Relaxed structures from a DFT study of these cases:
- interstitial Cl in TiSi2 (Cmcm)
- off-center Cl on Ti's site in TiSi2 (Cmcm)
- Cl on Si's site in TiSi2 (Cmcm)

They can include metastable forms and reference structures, such as a clean host or a free molecule. Learned potentials proposed many of the starting structures, and made any amorphous part.

A periodic cell (ClSi143Ti72), relaxed in r2SCAN:
216
Lattice="-10.5825 0 -10.6963 10.5825 0 -10.6963 10.5825 -13.5139 0" pbc="T T T"
Ti 7.053 -12.118 -18.719
Ti 10.586 -12.115 -18.719
Si 8.819 -10.133 -18.719
Si 3.528 -7.563 -18.719
Si 7.067 -7.561 -18.719
Ti 1.746 -5.362 -18.719
Ti 5.309 -5.362 -18.719
Cl 3.528 -3.507 -18.719
Si 0.026 -3.367 -18.719
Si -1.771 -0.783 -18.719
Si 1.778 -0.784 -18.719
Si 8.818 -12.723 -16.934
Si 12.355 -12.728 -16.933
Si 7.057 -10.141 -16.935
Si 10.584 -10.141 -16.937
Ti 5.292 -8.151 -16.935
Ti 8.818 -8.152 -16.935
Si 3.528 -6.022 -16.915
Si 7.053 -5.976 -16.937
Ti -0.013 -1.389 -16.934
Ti 3.528 -1.386 -16.893
Si 1.659 -3.377 -16.823
Si 5.396 -3.377 -16.823
Ti 3.528 -12.115 -15.155
Ti 7.055 -12.116 -15.154
Ti 10.585 -12.114 -15.151
Si 1.762 -10.131 -15.151
Si 5.293 -10.131 -15.151
Si 8.819 -10.129 -15.153
Si 12.346 -10.127 -15.155
Si -0.003 -7.548 -15.151
Si 7.058 -7.548 -15.151
Si 10.582 -7.547 -15.155
Ti -1.769 -5.367 -15.151
Ti 8.824 -5.367 -15.151
Si 3.528 -3.386 -15.182
Si -5.294 -0.789 -15.153
Si -1.765 -0.785 -15.153
Ti 14.11 -12.104 -15.14
Si 3.528 -7.573 -15.137
Ti 1.762 -5.374 -15.141
Ti 5.293 -5.374 -15.141
Si -0.028 -3.371 -15.126
Si 7.083 -3.371 -15.126
Si 1.76 -0.782 -15.148
Si 5.295 -0.782 -15.148
Si 5.291 -12.721 -13.374
Si 8.819 -12.723 -13.37
Si 12.346 -12.721 -13.367
Si 15.874 -12.721 -13.367
Si 3.528 -10.14 -13.368
Si 7.056 -10.139 -13.369
Si 10.582 -10.139 -13.372
Si 14.11 -10.14 -13.373
Ti 8.819 -8.15 -13.37
Ti 1.759 -8.149 -13.368
Ti 5.296 -8.149 -13.368
Ti 12.342 -8.149 -13.373
Si -0.002 -5.971 -13.369
Si 3.528 -5.973 -13.366
Si 7.057 -5.971 -13.369
Si 10.581 -5.971 -13.372
Si -1.764 -3.383 -13.37
Si 1.767 -3.383 -13.362
Si 5.288 -3.383 -13.362
Si 8.819 -3.383 -13.37
Ti -3.525 -1.394 -13.38
Ti -0.003 -1.394 -13.361
Ti 3.528 -1.4 -13.375
Ti 7.058 -1.394 -13.361
Ti 0.002 -12.114 -11.59
Ti 3.528 -12.104 -11.6
Ti 7.053 -12.114 -11.59
Ti 10.583 -12.116 -11.587
Ti 14.11 -12.115 -11.586
Ti 17.637 -12.116 -11.587
Si -1.764 -10.129 -11.588
Si 1.763 -10.127 -11.586
Si 5.292 -10.127 -11.586
Si 8.819 -10.129 -11.588
Si 12.344 -10.131 -11.589
Si 15.876 -10.131 -11.589
Si 14.11 -7.573 -11.604
Si -3.525 -7.548 -11.589
Si 0 -7.547 -11.586
Si 3.528 -7.549 -11.585
Si 7.055 -7.547 -11.586
Si 10.58 -7.548 -11.589
Ti -5.289 -5.374 -11.599
Ti -1.758 -5.367 -11.59
Ti 1.764 -5.366 -11.583
Ti 5.291 -5.366 -11.583
Ti 8.813 -5.367 -11.59
Ti 12.344 -5.374 -11.599
Si -7.055 -3.386 -11.559
Si -3.5 -3.371 -11.615
Si 0.003 -3.376 -11.585
Si 3.528 -3.378 -11.586
Si 7.052 -3.376 -11.585
Si 10.555 -3.371 -11.615
Si -8.823 -0.782 -11.593
Si -5.287 -0.782 -11.593
Si -1.763 -0.785 -11.587
Si 1.767 -0.789 -11.588
Si 5.288 -0.789 -11.588
Si 8.818 -0.785 -11.587
Si -5.186 -3.377 -9.918
Si 12.241 -3.377 -9.918
Si 1.772 -12.728 -9.808
Si 5.283 -12.728 -9.808
Si 8.819 -12.723 -9.807
Si 12.347 -12.728 -9.804
Si 15.873 -12.728 -9.804
Si 19.401 -12.723 -9.807
Si 0.001 -10.141 -9.804
Si 3.528 -10.137 -9.806
Si 7.054 -10.141 -9.804
Si 10.581 -10.141 -9.805
Si 14.11 -10.141 -9.804
Si 17.639 -10.141 -9.805
Ti -1.765 -8.152 -9.805
Ti 8.82 -8.152 -9.805
Ti 12.345 -8.151 -9.805
Ti 15.875 -8.151 -9.805
Ti 1.762 -8.148 -9.804
Ti 5.293 -8.148 -9.804
Si -3.529 -5.976 -9.804
Si -0.002 -5.968 -9.803
Si 3.528 -5.97 -9.803
Si 7.057 -5.968 -9.803
Si 10.584 -5.976 -9.804
Si 14.11 -6.022 -9.826
Si -1.758 -3.386 -9.802
Si 1.765 -3.385 -9.803
Si 5.29 -3.385 -9.803
Si 8.813 -3.386 -9.802
Ti -7.055 -1.386 -9.848
Ti -3.515 -1.389 -9.807
Ti 0.002 -1.394 -9.805
Ti 3.528 -1.396 -9.805
Ti 7.053 -1.394 -9.805
Ti 10.57 -1.389 -9.807
Ti 3.528 -12.106 -8.022
Ti 7.052 -12.115 -8.022
Ti 10.585 -12.118 -8.022
Ti 14.11 -12.12 -8.022
Si 1.764 -10.128 -8.022
Si 5.291 -10.128 -8.022
Si 8.818 -10.133 -8.022
Si 12.347 -10.132 -8.022
Si 15.873 -10.132 -8.022
Si 10.57 -7.561 -8.022
Si 0 -7.545 -8.022
Si 3.528 -7.547 -8.022
Si 7.055 -7.545 -8.022
Ti -1.77 -5.363 -8.022
Ti 1.763 -5.363 -8.022
Ti 5.292 -5.363 -8.022
Ti 8.825 -5.363 -8.022
Si -3.553 -3.367 -8.022
Si 0 -3.375 -8.022
Si 3.528 -3.376 -8.022
Si 7.055 -3.375 -8.022
Si -5.305 -0.784 -8.022
Si -1.757 -0.783 -8.022
Si 1.765 -0.791 -8.022
Si 5.29 -0.791 -8.022
Si 5.283 -12.728 -6.237
Si 8.819 -12.723 -6.238
Si 12.347 -12.728 -6.24
Si 15.873 -12.728 -6.24
Si 3.528 -10.137 -6.239
Si 7.054 -10.141 -6.241
Si 10.581 -10.141 -6.239
Si 14.11 -10.141 -6.241
Ti 8.82 -8.152 -6.239
Ti 12.345 -8.151 -6.239
Ti 1.762 -8.148 -6.24
Ti 5.293 -8.148 -6.24
Si -0.002 -5.968 -6.242
Si 3.528 -5.97 -6.241
Si 7.057 -5.968 -6.242
Si 10.584 -5.976 -6.241
Si -1.758 -3.386 -6.242
Si 1.765 -3.385 -6.241
Si 5.29 -3.385 -6.241
Si 8.813 -3.386 -6.242
Ti -3.515 -1.389 -6.238
Ti 0.002 -1.394 -6.24
Ti 3.528 -1.396 -6.239
Ti 7.053 -1.394 -6.24
Ti 7.053 -12.114 -4.455
Ti 10.583 -12.116 -4.457
Si 5.292 -10.127 -4.458
Si 8.819 -10.129 -4.456
Si 3.528 -7.549 -4.459
Si 7.055 -7.547 -4.459
Ti 1.764 -5.366 -4.462
Ti 5.291 -5.366 -4.462
Si 0.003 -3.376 -4.459
Si 3.528 -3.378 -4.459
Si 7.052 -3.376 -4.459
Si -1.763 -0.785 -4.457
Si 1.767 -0.789 -4.456
Si 8.819 -12.723 -2.674
Si 12.346 -12.721 -2.678
Si 7.056 -10.139 -2.675
Si 10.582 -10.139 -2.673
Ti 8.819 -8.15 -2.674
Ti 5.296 -8.149 -2.677
Si 3.528 -5.973 -2.679
Si 7.057 -5.971 -2.675
Si 1.767 -3.383 -2.682
Si 5.288 -3.383 -2.682
Ti -0.003 -1.394 -2.683
Ti 3.528 -1.4 -2.669
